Relaxed structures from a DFT study of an adatom of C on free-standing monolayer 2H-MoS2

They can include metastable forms and reference structures, such as a clean host or a free molecule. Learned potentials proposed many of the starting structures, and made any amorphous part.

A slab (CMo36S72, charge -1, net moment 1 μB), relaxed in HSE06:
109
Lattice="18.902 0 0 -9.451 16.3696 0 0 0 19" pbc="T T F"
S -0.061 2.074 7.768
S -7.685 15.278 7.768
S 7.832 15.433 7.913
S 3.108 1.795 7.993
S 6.29 1.802 8.013
S 9.442 1.81 8.039
S 12.583 1.82 8.036
S 15.709 1.836 8.002
S 4.705 4.547 8.013
S 7.863 4.54 8.037
S 11.016 4.546 8.048
S -1.61 4.601 8.016
S 1.563 4.629 7.973
S 14.162 4.567 8.043
S -0.007 7.311 8.041
S 3.147 7.299 8.039
S 6.289 7.272 8.039
S 9.445 7.266 8.048
S 4.729 10.012 8.045
S 7.868 9.986 8.037
S 11.036 9.98 8.043
S -6.272 12.675 8.016
S -3.123 12.708 8.041
S 3.164 12.739 8.046
S 6.313 12.731 8.019
S 9.445 12.685 8.003
S -4.661 15.409 7.973
S -1.556 15.446 8.039
S 1.584 15.459 8.044
S 4.731 15.471 8.018
S -3.156 7.29 8.06
S 12.6 7.274 8.059
S -4.716 9.991 8.06
S -1.567 10.009 8.058
S 1.582 10.018 8.051
S 0.016 12.73 8.051
Mo 0.216 0.124 8.916
Mo 15.767 0.032 9.54
Mo 4.696 2.711 9.532
Mo 17.296 2.745 9.518
Mo 1.483 2.805 9.478
Mo 7.912 13.637 9.541
Mo 11.026 13.605 9.519
Mo -6.281 16.252 9.478
Mo 12.613 0.001 9.584
Mo 7.855 2.714 9.576
Mo 11.011 2.724 9.59
Mo 14.158 2.74 9.574
Mo 6.278 5.446 9.576
Mo 9.436 5.447 9.591
Mo -0.003 5.481 9.565
Mo 3.131 5.464 9.566
Mo 12.59 5.455 9.6
Mo 15.743 5.467 9.596
Mo -1.574 8.196 9.605
Mo 1.575 8.2 9.594
Mo 4.724 8.192 9.59
Mo 7.865 8.173 9.59
Mo 11.02 8.175 9.6
Mo 14.174 8.183 9.612
Mo -3.141 10.909 9.605
Mo 0.011 10.92 9.604
Mo 3.162 10.923 9.596
Mo 6.308 10.922 9.585
Mo 9.452 10.89 9.575
Mo 12.606 10.9 9.596
Mo -4.706 13.626 9.564
Mo -1.563 13.634 9.594
Mo 1.589 13.646 9.596
Mo 4.754 13.658 9.574
Mo -3.153 16.35 9.566
Mo 0.005 16.365 9.59
C 0.002 0.001 10.953
S 3.076 1.776 11
S 6.252 1.808 11.102
S 9.43 1.815 11.133
S 12.597 1.82 11.131
S 15.751 1.831 11.088
S -1.564 4.53 11.111
S 1.549 4.536 11.105
S 4.692 4.511 11.102
S 7.848 4.531 11.125
S 11.009 4.539 11.141
S 14.17 4.543 11.14
S 0.004 7.276 11.139
S 3.148 7.27 11.13
S 6.287 7.259 11.133
S 9.436 7.264 11.141
S 1.589 10.012 11.148
S 4.737 10.013 11.139
S 7.874 9.998 11.131
S 11.02 9.998 11.14
S -6.31 12.749 11.111
S -3.148 12.735 11.139
S 0.014 12.74 11.148
S 3.181 12.75 11.134
S 9.462 12.723 11.089
S 6.342 12.762 11.114
S -4.749 15.444 11.105
S -1.581 15.461 11.13
S 1.59 15.466 11.138
S 4.772 15.48 11.114
S -0.021 1.768 11.184
S -3.147 7.275 11.154
S 12.592 7.269 11.153
S -4.725 10.007 11.154
S -1.565 10.01 11.155
S -7.93 15.466 11.185
S 7.927 15.489 11.232

A slab (CMo36S72, charge -1, net moment 3 μB), relaxed in HSE06:
109
Lattice="18.902 0 0 -9.451 16.3696 0 0 0 19" pbc="T T F"
S 0 2.004 7.795
S -7.716 15.368 7.795
S 7.716 15.368 7.795
S 3.177 1.834 7.985
S 6.317 1.817 8.021
S 9.451 1.816 8.038
S 12.585 1.817 8.021
S 15.726 1.834 7.985
S 7.877 4.548 8.036
S 11.025 4.548 8.036
S -1.59 4.572 7.998
S 1.59 4.572 7.998
S 4.733 4.562 8.021
S 14.17 4.562 8.021
S -3.15 7.281 8.039
S 0 7.284 8.035
S 3.15 7.281 8.039
S 6.299 7.276 8.038
S 9.451 7.274 8.036
S 12.604 7.276 8.038
S -4.72 10.001 8.039
S -1.574 10.004 8.045
S 1.575 10.004 8.045
S 4.721 10.001 8.039
S 7.867 9.99 8.021
S 11.036 9.99 8.021
S -6.286 12.707 7.998
S -3.142 12.727 8.035
S 0 12.731 8.045
S 3.143 12.727 8.035
S 6.287 12.707 7.998
S 9.451 12.702 7.985
S -4.696 15.46 7.998
S -1.57 15.457 8.039
S 1.571 15.457 8.039
S 4.697 15.46 7.998
Mo 0 0 8.92
Mo 3.142 0.001 9.5
Mo 15.76 0.001 9.5
Mo -1.572 2.72 9.5
Mo 1.573 2.72 9.5
Mo -7.881 13.648 9.5
Mo 7.882 13.647 9.5
Mo 6.297 0.002 9.571
Mo 12.605 0.002 9.571
Mo 4.736 2.734 9.551
Mo 7.876 2.728 9.579
Mo 11.026 2.728 9.579
Mo 14.166 2.734 9.552
Mo 0 5.443 9.556
Mo -3.15 5.453 9.571
Mo 3.15 5.453 9.571
Mo 6.301 5.457 9.579
Mo 9.451 5.456 9.582
Mo 12.602 5.457 9.579
Mo -4.724 8.185 9.586
Mo -1.576 8.182 9.586
Mo 1.576 8.182 9.586
Mo 4.724 8.185 9.586
Mo 7.876 8.185 9.579
Mo 11.027 8.185 9.579
Mo -3.152 10.913 9.586
Mo 0 10.913 9.591
Mo 3.153 10.913 9.586
Mo 6.304 10.915 9.571
Mo 9.451 10.901 9.551
Mo 12.598 10.915 9.571
Mo -4.737 13.648 9.556
Mo -1.577 13.643 9.586
Mo 1.577 13.643 9.586
Mo 4.737 13.648 9.556
Mo 0 16.368 9.586
C 0 0 10.965
S 3.139 1.812 11.053
S 6.292 1.82 11.115
S 9.451 1.822 11.128
S 12.61 1.82 11.115
S 15.764 1.812 11.053
S -1.565 4.504 11.09
S 1.566 4.504 11.09
S 4.722 4.539 11.115
S 7.873 4.545 11.126
S 11.029 4.545 11.126
S 14.18 4.539 11.115
S -3.147 7.264 11.127
S 0 7.254 11.121
S 3.147 7.264 11.127
S 6.304 7.274 11.128
S 9.451 7.278 11.126
S 12.599 7.274 11.128
S -4.733 10.012 11.127
S -1.579 10.001 11.133
S 1.579 10.001 11.133
S 4.734 10.012 11.127
S 7.881 10.01 11.115
S 11.021 10.011 11.115
S -3.168 12.742 11.121
S 0 12.736 11.133
S 3.169 12.742 11.121
S 9.451 12.746 11.053
S -6.333 12.761 11.09
S 6.333 12.761 11.09
S -4.767 15.473 11.09
S -1.586 15.463 11.127
S 1.587 15.463 11.127
S 4.768 15.473 11.09
S 0 1.768 11.205
S -7.92 15.485 11.205
S 7.92 15.485 11.205

A slab (CMo36S72, charge -2), relaxed in HSE06:
109
Lattice="18.902 0 0 -9.451 16.3696 0 0 0 19" pbc="T T F"
S -0.005 1.974 7.786
S -7.742 15.378 7.786
S 7.753 15.389 7.791
S 3.144 1.815 7.964
S 6.3 1.81 7.989
S 9.451 1.813 8.003
S 12.601 1.812 7.991
S 15.751 1.819 7.964
S 7.873 4.545 8.003
S 11.028 4.546 8.004
S -1.581 4.578 7.959
S 1.577 4.579 7.956
S 4.718 4.55 7.989
S 14.182 4.551 7.993
S -3.149 7.282 8.003
S 0 7.293 7.994
S 3.148 7.283 8.002
S 6.296 7.278 8.003
S 9.451 7.278 8.004
S 12.606 7.278 8.004
S -4.718 10.001 8.003
S -1.571 10.006 8.004
S 1.574 10.007 8.004
S 4.72 10.004 8.002
S 7.869 10.007 7.991
S 11.032 10.006 7.993
S -6.276 12.711 7.959
S -3.134 12.723 7.994
S 0.002 12.728 8.004
S 3.14 12.726 7.995
S 6.282 12.719 7.961
S 9.451 12.731 7.964
S -4.696 15.446 7.955
S -1.569 15.454 8.001
S 1.573 15.455 8.002
S 4.705 15.451 7.961
Mo 0.011 0.006 8.944
Mo -1.532 2.748 9.478
Mo 4.716 2.723 9.518
Mo 7.871 2.722 9.544
Mo 11.029 2.723 9.546
Mo 14.183 2.724 9.523
Mo 1.521 2.752 9.475
Mo -3.14 5.457 9.54
Mo 0 5.464 9.522
Mo 3.138 5.456 9.538
Mo 6.292 5.455 9.545
Mo 9.45 5.456 9.549
Mo 12.607 5.456 9.547
Mo 1.574 8.19 9.55
Mo 7.873 8.191 9.546
Mo 11.029 8.19 9.547
Mo -6.295 10.922 9.54
Mo 6.297 10.924 9.54
Mo 9.45 10.92 9.523
Mo -4.718 13.637 9.522
Mo -1.571 13.637 9.549
Mo 4.725 13.641 9.524
Mo -7.836 13.668 9.478
Mo 7.844 13.676 9.48
Mo -6.307 16.31 9.475
Mo 6.314 16.326 9.48
Mo -3.156 16.358 9.538
Mo 3.157 16.36 9.539
Mo -4.722 8.186 9.553
Mo -1.572 8.189 9.55
Mo 4.723 8.187 9.551
Mo -3.144 10.913 9.55
Mo 0.002 10.913 9.554
Mo 3.148 10.914 9.55
Mo 1.575 13.638 9.55
Mo 0.001 16.365 9.551
S 3.114 1.797 11.015
S 15.783 1.803 11.026
S 9.454 12.767 11.026
C 9.447 16.367 11.03
S 6.276 1.813 11.079
S 9.449 1.817 11.094
S 12.622 1.813 11.082
S -1.553 4.522 11.071
S 1.551 4.522 11.071
S 4.708 4.528 11.079
S 7.868 4.543 11.09
S 11.03 4.543 11.092
S 14.191 4.531 11.082
S -3.144 7.269 11.095
S 0.001 7.266 11.09
S 3.145 7.269 11.094
S 6.298 7.275 11.094
S 9.45 7.281 11.092
S 12.602 7.276 11.096
S -4.728 10.012 11.095
S -1.574 10.004 11.101
S 1.577 10.005 11.101
S 4.73 10.012 11.095
S 7.881 10.024 11.083
S 11.02 10.024 11.082
S -3.157 12.737 11.089
S 0.002 12.732 11.101
S 3.162 12.739 11.09
S -6.31 12.764 11.071
S 6.316 12.766 11.071
S -4.758 15.452 11.071
S -1.583 15.459 11.094
S 1.585 15.459 11.095
S 4.762 15.457 11.071
S -0.003 1.763 11.203
S -7.925 15.486 11.203
S 7.921 15.486 11.214

A slab (CMo36S72, charge +2), relaxed in rev-vdW-DF2:
109
Lattice="19.0201 0 0 -9.5101 16.4719 0 0 0 19" pbc="T T F"
S 0.001 1.855 7.736
S -7.904 15.544 7.737
S 7.903 15.545 7.736
S 3.177 1.834 7.781
S 6.344 1.83 7.783
S 9.509 1.829 7.782
S 12.674 1.831 7.781
S 15.842 1.835 7.777
S -1.591 4.555 7.795
S 1.591 4.555 7.796
S 4.757 4.58 7.783
S 7.926 4.576 7.778
S 11.093 4.577 7.777
S 14.262 4.581 7.781
S -3.171 7.316 7.792
S 0 7.305 7.798
S 3.17 7.315 7.792
S 6.339 7.322 7.782
S 9.51 7.32 7.777
S 12.681 7.322 7.782
S -4.761 10.069 7.793
S -1.589 10.065 7.796
S 1.587 10.065 7.795
S 4.76 10.069 7.792
S 7.923 10.062 7.782
S 11.098 10.062 7.783
S -6.362 12.817 7.798
S -3.185 12.82 7.8
S -0.001 12.815 7.796
S 3.183 12.82 7.797
S 6.361 12.817 7.795
S 9.51 12.803 7.78
S -4.771 15.572 7.798
S -1.591 15.56 7.793
S 1.589 15.56 7.792
S 4.77 15.573 7.795
Mo -0.002 0.001 9.192
Mo 11.092 2.749 9.35
Mo 9.51 5.491 9.347
Mo 12.675 5.492 9.35
Mo 3.144 0.033 9.361
Mo 6.334 0.009 9.363
Mo 9.509 0.005 9.358
Mo 12.686 0.009 9.36
Mo 15.874 0.033 9.357
Mo 1.6 2.708 9.359
Mo 7.928 2.749 9.351
Mo 17.419 2.708 9.357
Mo 4.765 2.752 9.355
Mo 14.254 2.752 9.352
Mo 0 5.464 9.363
Mo 3.174 5.482 9.362
Mo 6.344 5.492 9.351
Mo 15.845 5.481 9.36
Mo -1.587 8.229 9.362
Mo 1.587 8.229 9.362
Mo 4.759 8.234 9.358
Mo 7.926 8.232 9.35
Mo 11.093 8.232 9.351
Mo 14.26 8.234 9.358
Mo -3.178 10.984 9.363
Mo 0 10.982 9.363
Mo 3.177 10.984 9.361
Mo 6.35 10.983 9.361
Mo 9.51 10.97 9.354
Mo 12.669 10.982 9.363
Mo -4.779 13.74 9.366
Mo -1.591 13.733 9.363
Mo 1.59 13.732 9.362
Mo 4.777 13.74 9.361
Mo 7.965 13.733 9.358
Mo 11.053 13.732 9.36
S 3.202 1.85 10.937
S 6.35 1.84 10.927
S 9.51 1.837 10.923
S 12.67 1.84 10.925
S 15.816 1.849 10.934
S -1.589 4.551 10.925
S 1.588 4.552 10.926
S 4.768 4.581 10.927
S 7.929 4.579 10.92
S 11.091 4.578 10.919
S 14.251 4.58 10.925
S -3.174 7.315 10.928
S 0 7.307 10.928
S 3.174 7.316 10.928
S 6.345 7.318 10.923
S 9.51 7.316 10.92
S 12.674 7.318 10.924
S -4.762 10.065 10.93
S -1.588 10.064 10.929
S 1.588 10.065 10.929
S 4.762 10.066 10.928
S 7.927 10.053 10.926
S 11.091 10.053 10.927
S -6.363 12.821 10.928
S -3.183 12.819 10.929
S 0 12.815 10.929
S 3.182 12.819 10.927
S 6.362 12.822 10.925
S 9.508 12.774 10.936
S -4.775 15.572 10.928
S -1.588 15.564 10.929
S 1.588 15.563 10.928
S 4.774 15.572 10.924
S -0.002 1.808 11.068
S -7.946 15.569 11.07
S 7.942 15.568 11.069
C 19.018 0 11.264

A slab (CMo36S72, charge +1, net moment 1 μB), relaxed in rev-vdW-DF2:
109
Lattice="19.0201 0 0 -9.5101 16.4719 0 0 0 19" pbc="T T F"
S 6.34 1.828 7.645
S 9.498 1.823 7.614
S 12.65 1.815 7.619
S 7.913 4.587 7.628
S 11.08 4.585 7.609
S 14.257 4.588 7.623
S -3.167 7.331 7.643
S 9.497 7.34 7.628
S 12.67 7.339 7.62
S -4.759 10.075 7.638
S 11.081 10.088 7.647
S -3.174 12.808 7.648
S -1.591 15.547 7.637
S 1.585 15.541 7.64
S 3.171 1.832 7.744
S 15.801 1.788 7.669
S -1.571 4.587 7.674
S 4.743 4.585 7.678
S 0.011 7.286 7.699
S 3.166 7.309 7.69
S 6.332 7.333 7.655
S 1.59 10.048 7.674
S -1.578 10.053 7.654
S 4.758 10.072 7.675
S 7.919 10.087 7.665
S -6.356 12.829 7.67
S 0.005 12.797 7.65
S 3.181 12.803 7.672
S 6.36 12.835 7.706
S 9.495 12.843 7.707
S 4.764 15.54 7.687
S -4.771 15.559 7.68
S 1.591 4.531 7.76
S -7.961 15.604 7.783
S 7.977 15.605 7.808
S 0.04 1.839 7.877
Mo 12.661 -0.002 9.216
Mo 7.936 2.75 9.194
Mo 4.804 2.755 9.248
Mo 11.074 2.75 9.179
Mo 14.201 2.752 9.194
Mo 6.349 5.501 9.221
Mo 9.506 5.5 9.187
Mo 12.662 5.502 9.18
Mo 15.829 5.506 9.212
Mo -1.591 8.231 9.232
Mo 4.759 8.24 9.241
Mo 7.925 8.244 9.217
Mo 11.088 8.244 9.198
Mo 14.255 8.241 9.199
Mo -3.17 10.975 9.213
Mo -0.001 10.974 9.228
Mo 3.169 10.977 9.242
Mo 6.341 10.985 9.25
Mo 9.507 10.985 9.241
Mo 12.679 10.979 9.217
Mo -4.747 13.718 9.233
Mo -1.583 13.72 9.212
Mo 1.581 13.721 9.222
Mo -3.156 16.468 9.221
Mo -0.003 16.47 9.197
Mo 15.811 0 9.291
Mo 17.309 2.771 9.261
Mo -0.005 5.475 9.295
Mo 3.184 5.496 9.279
Mo 1.586 8.23 9.256
Mo 4.748 13.721 9.259
Mo 7.925 13.731 9.311
Mo 11.102 13.711 9.279
Mo -6.305 16.459 9.3
Mo 1.681 2.736 9.401
Mo 0.028 0.013 9.459
S 11.084 4.582 10.749
C -0.826 1.827 10.769
S 6.403 1.828 10.789
S 9.512 1.834 10.76
S 12.627 1.843 10.767
S 15.679 1.841 10.83
S -1.647 4.607 10.823
S 4.802 4.592 10.819
S 7.946 4.579 10.768
S 14.221 4.593 10.76
S -3.198 7.33 10.784
S -0.014 7.335 10.827
S 3.185 7.34 10.827
S 6.357 7.325 10.795
S 9.515 7.319 10.768
S 12.667 7.321 10.76
S -4.757 10.057 10.778
S -1.593 10.065 10.792
S 1.578 10.069 10.811
S 4.755 10.065 10.813
S 7.928 10.055 10.805
S 11.101 10.052 10.786
S -6.31 12.777 10.811
S -3.156 12.797 10.787
S -0.005 12.809 10.789
S 3.149 12.806 10.81
S 6.319 12.796 10.841
S 9.52 12.779 10.847
S -4.696 15.528 10.822
S -1.568 15.551 10.778
S 1.567 15.559 10.78
S 4.699 15.55 10.825
S 3.358 1.811 10.877
S 1.611 4.622 10.887
S -7.835 15.451 10.902
S 7.871 15.537 10.916
S 0.658 1.653 11.391

A slab (CMo36S72, net moment 2 μB), relaxed in rev-vdW-DF2:
109
Lattice="19.0201 0 0 -9.5101 16.4719 0 0 0 19" pbc="T T F"
S 0 1.971 7.776
S -7.803 15.486 7.776
S 7.803 15.486 7.777
S 3.186 1.84 7.932
S 15.834 1.84 7.933
S -1.595 4.59 7.945
S 1.595 4.59 7.945
S -6.332 12.796 7.945
S 6.332 12.796 7.945
S 9.51 12.792 7.933
S -4.737 15.558 7.945
S 4.738 15.558 7.945
S 6.349 1.828 7.963
S 9.51 1.827 7.974
S 12.671 1.828 7.963
S 4.757 4.584 7.963
S 7.926 4.576 7.972
S 11.094 4.576 7.972
S 14.263 4.584 7.963
S -3.17 7.324 7.977
S 0 7.325 7.973
S 3.17 7.325 7.977
S 6.337 7.323 7.974
S 9.51 7.32 7.972
S 12.683 7.323 7.974
S -4.752 10.064 7.977
S -1.584 10.067 7.981
S 1.584 10.067 7.981
S 4.752 10.065 7.977
S 7.918 10.06 7.963
S 11.102 10.06 7.963
S -3.167 12.809 7.973
S 0 12.811 7.98
S 3.167 12.809 7.974
S -1.582 15.555 7.977
S 1.582 15.555 7.977
Mo 0.001 0 8.993
Mo 3.155 0 9.479
Mo 6.334 -0.001 9.535
Mo 9.51 0 9.546
Mo 12.686 -0.001 9.535
Mo 15.865 0 9.48
Mo -1.578 2.732 9.479
Mo 1.577 2.732 9.479
Mo 4.758 2.747 9.518
Mo 7.925 2.744 9.538
Mo 11.095 2.744 9.539
Mo 14.262 2.747 9.519
Mo -3.167 5.486 9.535
Mo 0 5.478 9.522
Mo 3.167 5.486 9.535
Mo 6.339 5.491 9.539
Mo 9.51 5.491 9.54
Mo 12.681 5.491 9.539
Mo -4.755 8.236 9.546
Mo -1.585 8.234 9.545
Mo 1.585 8.234 9.545
Mo 4.755 8.236 9.546
Mo 7.924 8.237 9.539
Mo 11.096 8.236 9.539
Mo -6.342 10.986 9.535
Mo -3.172 10.983 9.545
Mo 0 10.981 9.549
Mo 3.172 10.983 9.546
Mo 6.342 10.987 9.535
Mo 9.51 10.978 9.519
Mo -7.933 13.74 9.48
Mo -4.766 13.733 9.522
Mo -1.587 13.727 9.545
Mo 1.587 13.727 9.545
Mo 4.766 13.733 9.523
Mo 7.933 13.74 9.48
C 0 0 11.055
S 3.162 1.826 11.057
S 6.331 1.831 11.099
S 9.51 1.832 11.11
S 12.689 1.831 11.1
S 15.858 1.826 11.057
S -1.574 4.537 11.082
S 1.574 4.537 11.082
S 4.751 4.567 11.1
S 7.923 4.575 11.107
S 11.097 4.575 11.107
S 14.269 4.567 11.1
S -3.168 7.312 11.11
S 0 7.302 11.105
S 3.168 7.312 11.11
S 6.341 7.32 11.11
S 9.51 7.323 11.107
S 12.679 7.32 11.11
S -4.761 10.072 11.11
S -1.587 10.065 11.115
S 1.587 10.065 11.115
S 4.761 10.072 11.11
S 7.93 10.073 11.1
S 11.09 10.073 11.1
S -6.368 12.84 11.082
S -3.186 12.821 11.105
S 0 12.814 11.115
S 3.186 12.821 11.105
S 6.368 12.841 11.082
S 9.51 12.82 11.057
S -4.794 15.566 11.082
S -1.594 15.559 11.11
S 1.594 15.559 11.11
S 4.794 15.566 11.082
S 0 1.792 11.224
S -7.959 15.576 11.224
S 7.959 15.576 11.224

A slab (CMo36S72, charge -1, net moment 1 μB), relaxed in rev-vdW-DF2:
109
Lattice="19.0201 0 0 -9.5101 16.4719 0 0 0 19" pbc="T T F"
S -0.031 1.997 7.765
S -7.795 15.445 7.765
S 7.85 15.514 7.815
S 3.142 1.815 7.948
S 15.83 1.843 7.939
S 1.579 4.613 7.935
S 6.346 12.806 7.949
S 9.511 12.787 7.939
S -4.724 15.532 7.934
S 4.753 15.565 7.948
S 6.328 1.817 7.964
S 9.503 1.824 7.978
S 12.671 1.83 7.97
S -1.601 4.604 7.954
S 4.738 4.572 7.964
S 7.915 4.57 7.978
S 11.091 4.575 7.982
S 14.263 4.587 7.976
S -3.171 7.328 7.99
S -0.003 7.339 7.977
S 3.167 7.331 7.98
S 6.331 7.318 7.979
S 9.507 7.318 7.982
S 12.683 7.322 7.988
S -4.749 10.062 7.99
S -1.58 10.069 7.988
S 1.588 10.073 7.984
S 4.757 10.07 7.98
S 7.92 10.059 7.971
S 11.104 10.059 7.976
S -6.324 12.782 7.954
S -3.155 12.799 7.977
S 0.008 12.811 7.984
S 3.176 12.815 7.977
S -1.577 15.549 7.979
S 1.589 15.556 7.98
Mo 0.082 0.047 8.986
Mo 12.692 0 9.539
Mo 15.873 0.008 9.489
Mo -1.581 2.748 9.49
Mo 4.732 2.732 9.513
Mo 7.91 2.735 9.54
Mo 11.089 2.742 9.544
Mo 14.26 2.75 9.528
Mo 1.507 2.776 9.475
Mo -3.167 5.492 9.549
Mo 0.001 5.498 9.527
Mo 3.154 5.491 9.535
Mo 6.324 5.483 9.54
Mo 9.502 5.486 9.547
Mo 1.584 8.243 9.55
Mo 4.753 8.24 9.548
Mo 7.919 8.233 9.545
Mo -6.337 10.983 9.549
Mo 3.177 10.987 9.548
Mo 6.345 10.992 9.539
Mo 9.511 10.974 9.529
Mo -7.92 13.728 9.49
Mo -4.748 13.724 9.527
Mo -1.579 13.722 9.549
Mo 1.594 13.73 9.548
Mo 4.776 13.739 9.526
Mo 7.943 13.743 9.489
Mo -6.351 16.388 9.474
Mo -3.178 16.458 9.535
Mo 0.002 16.468 9.548
Mo 12.678 5.49 9.55
Mo -4.754 8.236 9.56
Mo -1.583 8.241 9.556
Mo 11.093 8.234 9.55
Mo -3.164 10.98 9.555
Mo 0.006 10.985 9.555
S 3.118 1.799 11.028
C 0.012 0.008 11.066
S 6.306 1.822 11.095
S 9.499 1.828 11.111
S 12.685 1.83 11.105
S 15.857 1.831 11.067
S -1.569 4.551 11.096
S 1.562 4.553 11.094
S 4.731 4.55 11.095
S 7.909 4.566 11.107
S 11.089 4.57 11.114
S 14.267 4.567 11.111
S -3.165 7.317 11.123
S 0.003 7.314 11.114
S 3.166 7.316 11.112
S 6.332 7.313 11.112
S 9.502 7.318 11.114
S 12.676 7.318 11.121
S -4.756 10.072 11.123
S -1.579 10.07 11.124
S 1.594 10.071 11.12
S 4.765 10.076 11.113
S 7.927 10.071 11.106
S 11.089 10.072 11.111
S -6.352 12.838 11.096
S -3.174 12.817 11.113
S 0.009 12.817 11.119
S 3.195 12.826 11.106
S 6.374 12.845 11.088
S 9.515 12.818 11.067
S -4.785 15.548 11.093
S -1.591 15.556 11.111
S 1.598 15.56 11.113
S 4.801 15.57 11.087
S -0.014 1.793 11.235
S -7.964 15.564 11.232
S 7.97 15.583 11.224

A slab (CMo36S72, charge -2), relaxed in rev-vdW-DF2:
109
Lattice="19.0201 0 0 -9.5101 16.4719 0 0 0 19" pbc="T T F"
S -0.001 1.967 7.774
S -7.806 15.487 7.774
S 7.809 15.49 7.776
S 3.165 1.828 7.933
S 15.854 1.828 7.932
S -1.589 4.6 7.925
S 1.589 4.599 7.925
S -6.321 12.795 7.924
S 6.322 12.797 7.925
S 9.51 12.816 7.932
S -4.732 15.548 7.925
S 4.733 15.549 7.925
S 6.336 1.821 7.957
S 9.51 1.824 7.966
S 12.684 1.821 7.956
S 4.745 4.577 7.957
S 7.921 4.573 7.966
S 11.098 4.573 7.966
S 14.275 4.577 7.956
S -3.167 7.325 7.965
S 0 7.332 7.957
S 3.167 7.325 7.965
S 6.334 7.324 7.966
S 9.51 7.325 7.966
S 12.685 7.324 7.966
S -4.75 10.066 7.965
S -1.582 10.068 7.963
S 1.583 10.068 7.964
S 4.75 10.066 7.965
S 7.919 10.074 7.956
S 11.101 10.074 7.956
S -3.16 12.806 7.957
S 0.001 12.809 7.964
S 3.161 12.806 7.957
S -1.582 15.552 7.965
S 1.583 15.553 7.965
Mo 0.003 0.002 8.979
Mo 4.745 2.74 9.509
Mo 7.92 2.738 9.529
Mo 11.1 2.739 9.529
Mo 14.274 2.74 9.509
Mo -1.538 2.764 9.474
Mo 1.536 2.764 9.474
Mo -3.156 5.49 9.525
Mo 0 5.493 9.51
Mo 3.156 5.49 9.526
Mo 6.331 5.49 9.529
Mo 9.51 5.49 9.53
Mo 12.688 5.49 9.529
Mo -4.751 8.238 9.534
Mo -1.582 8.24 9.531
Mo 1.583 8.24 9.532
Mo 4.751 8.239 9.534
Mo 7.921 8.243 9.529
Mo 11.098 8.243 9.529
Mo -6.334 10.993 9.525
Mo -3.165 10.981 9.531
Mo 0 10.981 9.533
Mo 3.166 10.982 9.531
Mo 6.334 10.994 9.525
Mo 9.51 10.992 9.508
Mo -4.753 13.725 9.509
Mo -1.583 13.723 9.531
Mo 1.584 13.723 9.531
Mo 4.754 13.726 9.51
Mo -7.885 13.758 9.473
Mo 7.887 13.759 9.474
Mo -6.348 16.42 9.474
Mo 6.349 16.423 9.474
Mo -3.177 16.46 9.526
Mo 0 16.467 9.534
Mo 3.178 16.461 9.525
S 3.14 1.812 11.035
S 15.879 1.814 11.036
S 9.511 12.845 11.036
C -0.001 0 11.086
S 6.319 1.824 11.087
S 9.51 1.827 11.097
S 12.7 1.824 11.087
S -1.564 4.554 11.085
S 1.563 4.554 11.085
S 4.739 4.56 11.088
S 7.919 4.572 11.094
S 11.101 4.572 11.094
S 14.28 4.561 11.087
S -3.164 7.316 11.098
S 0 7.311 11.093
S 3.163 7.316 11.099
S 6.338 7.322 11.098
S 9.51 7.327 11.094
S 12.682 7.322 11.097
S -4.756 10.074 11.098
S -1.584 10.067 11.101
S 1.584 10.067 11.101
S 4.756 10.075 11.099
S 7.93 10.087 11.087
S 11.09 10.087 11.087
S -6.348 12.84 11.084
S -3.179 12.816 11.093
S 0 12.81 11.101
S 3.179 12.817 11.093
S 6.349 12.841 11.085
S -4.784 15.548 11.085
S 4.785 15.55 11.085
S -1.592 15.553 11.099
S 1.593 15.554 11.099
S -0.001 1.784 11.225
S -7.965 15.579 11.224
S 7.964 15.58 11.226
